Relaxed structures from a DFT study of SiH adsorbed on Ru(10-15)

They can include metastable forms and reference structures, such as a clean host or a free molecule. Learned potentials proposed many of the starting structures, and made any amorphous part.

A slab (HRu80Si), relaxed in rev-vdW-DF2 with the first 40 atoms held:
82
Lattice="12.5651 0 0 -1.1695 10.7792 0 0 0 22.5" pbc="T T F"
Ru 6.883 0.747 6
Ru 6.591 3.442 6
Ru 6.299 6.136 6
Ru 6.006 8.831 6
Ru 0.308 0.034 6.134
Ru 0.016 2.728 6.134
Ru -0.276 5.423 6.134
Ru -0.569 8.118 6.134
Ru 4.544 1.856 6.804
Ru 4.252 4.551 6.804
Ru 3.96 7.246 6.804
Ru 3.667 9.941 6.804
Ru 10.535 1.143 6.937
Ru 10.242 3.838 6.937
Ru 9.95 6.533 6.937
Ru 9.657 9.227 6.937
Ru 2.498 0.271 7.607
Ru 2.205 2.966 7.607
Ru 1.913 5.661 7.607
Ru 1.621 8.355 7.607
Ru 8.196 2.252 7.741
Ru 7.903 4.947 7.741
Ru 7.611 7.642 7.741
Ru 7.318 10.337 7.741
Ru 0.159 1.381 8.411
Ru -0.134 4.075 8.411
Ru -0.426 6.77 8.411
Ru -0.718 9.465 8.411
Ru 6.149 0.667 8.544
Ru 5.857 3.362 8.544
Ru 5.564 6.057 8.544
Ru 5.272 8.752 8.544
Ru 10.385 2.49 9.214
Ru 10.092 5.185 9.214
Ru 9.8 7.88 9.214
Ru 9.508 10.574 9.214
Ru 3.81 1.777 9.348
Ru 3.518 4.471 9.348
Ru 3.225 7.166 9.348
Ru 2.933 9.861 9.348
Ru 8.322 0.913 9.995
Ru 8.056 3.601 10.006
Ru 7.739 6.282 9.995
Ru 7.459 8.989 10.001
Ru 1.766 0.192 10.122
Ru 1.475 2.887 10.112
Ru 1.185 5.579 10.114
Ru 0.889 8.276 10.125
Ru 5.998 2.019 10.801
Ru 5.707 4.704 10.803
Ru 5.421 7.414 10.813
Ru 5.129 10.093 10.814
Ru 11.976 1.293 10.942
Ru 11.675 3.993 10.935
Ru 11.388 6.696 10.943
Ru 11.097 9.383 10.955
Ru 3.632 3.123 11.646
Ru 3.052 8.512 11.646
Ru 3.928 0.419 11.657
Ru 9.624 2.408 11.734
Ru 9.331 5.101 11.733
Ru 3.346 5.819 11.655
Ru 9.064 7.734 11.687
Ru 8.759 10.558 11.686
Ru 1.584 1.535 12.331
Ru 1.277 4.23 12.322
Ru 0.996 6.917 12.333
Ru 0.686 9.619 12.348
Ru 7.529 0.844 12.475
Ru 7.267 3.516 12.47
Ru 6.95 6.183 12.475
Ru 6.72 8.911 12.596
Ru 11.891 2.668 13.09
Ru 11.6 5.334 13.09
Ru 11.286 8.032 13.125
Ru 10.993 10.745 13.125
Ru 5.308 1.942 13.233
Ru 5.019 4.633 13.236
Ru 4.721 7.316 13.244
Ru 4.426 10.037 13.245
Si 9.085 9.165 13.631
H 7.435 8.985 14.223

A slab (HRu80Si), relaxed in rev-vdW-DF2 with the first 40 atoms held:
82
Lattice="12.5651 0 0 -1.1695 10.7792 0 0 0 22.5" pbc="T T F"
Ru 6.883 0.747 6
Ru 6.591 3.442 6
Ru 6.299 6.136 6
Ru 6.006 8.831 6
Ru 0.308 0.034 6.134
Ru 0.016 2.728 6.134
Ru -0.276 5.423 6.134
Ru -0.569 8.118 6.134
Ru 4.544 1.856 6.804
Ru 4.252 4.551 6.804
Ru 3.96 7.246 6.804
Ru 3.667 9.941 6.804
Ru 10.535 1.143 6.937
Ru 10.242 3.838 6.937
Ru 9.95 6.533 6.937
Ru 9.657 9.227 6.937
Ru 2.498 0.271 7.607
Ru 2.205 2.966 7.607
Ru 1.913 5.661 7.607
Ru 1.621 8.355 7.607
Ru 8.196 2.252 7.741
Ru 7.903 4.947 7.741
Ru 7.611 7.642 7.741
Ru 7.318 10.337 7.741
Ru 0.159 1.381 8.411
Ru -0.134 4.075 8.411
Ru -0.426 6.77 8.411
Ru -0.718 9.465 8.411
Ru 6.149 0.667 8.544
Ru 5.857 3.362 8.544
Ru 5.564 6.057 8.544
Ru 5.272 8.752 8.544
Ru 10.385 2.49 9.214
Ru 10.092 5.185 9.214
Ru 9.8 7.88 9.214
Ru 9.508 10.574 9.214
Ru 3.81 1.777 9.348
Ru 3.518 4.471 9.348
Ru 3.225 7.166 9.348
Ru 2.933 9.861 9.348
Ru 8.334 0.913 10.005
Ru 8.055 3.6 10.007
Ru 7.752 6.286 10.004
Ru 7.463 8.989 10.016
Ru 1.766 0.193 10.119
Ru 1.473 2.888 10.11
Ru 1.183 5.578 10.111
Ru 0.889 8.274 10.12
Ru 6 2.016 10.8
Ru 5.707 4.708 10.802
Ru 5.42 7.409 10.801
Ru 5.128 10.098 10.801
Ru 11.969 1.291 10.946
Ru 11.672 3.993 10.94
Ru 11.381 6.696 10.946
Ru 11.093 9.383 10.946
Ru 3.925 0.424 11.65
Ru 3.637 3.123 11.642
Ru 3.343 5.812 11.646
Ru 3.047 8.512 11.646
Ru 9.626 2.413 11.735
Ru 9.334 5.097 11.734
Ru 9.04 7.756 11.742
Ru 8.74 10.533 11.742
Ru 1.599 1.55 12.323
Ru 1.272 4.229 12.325
Ru 1.016 6.909 12.324
Ru 0.693 9.619 12.334
Ru 7.536 0.83 12.477
Ru 7.259 3.515 12.473
Ru 6.953 6.199 12.477
Ru 6.662 8.905 12.523
Ru 11.9 2.658 13.089
Ru 11.608 5.345 13.089
Ru 11.317 8.046 13.107
Ru 11.025 10.738 13.108
Ru 5.311 1.943 13.232
Ru 5.022 4.634 13.235
Ru 4.726 7.325 13.23
Ru 4.433 10.029 13.231
Si 9.161 9.173 13.743
H 8.55 9.108 15.117
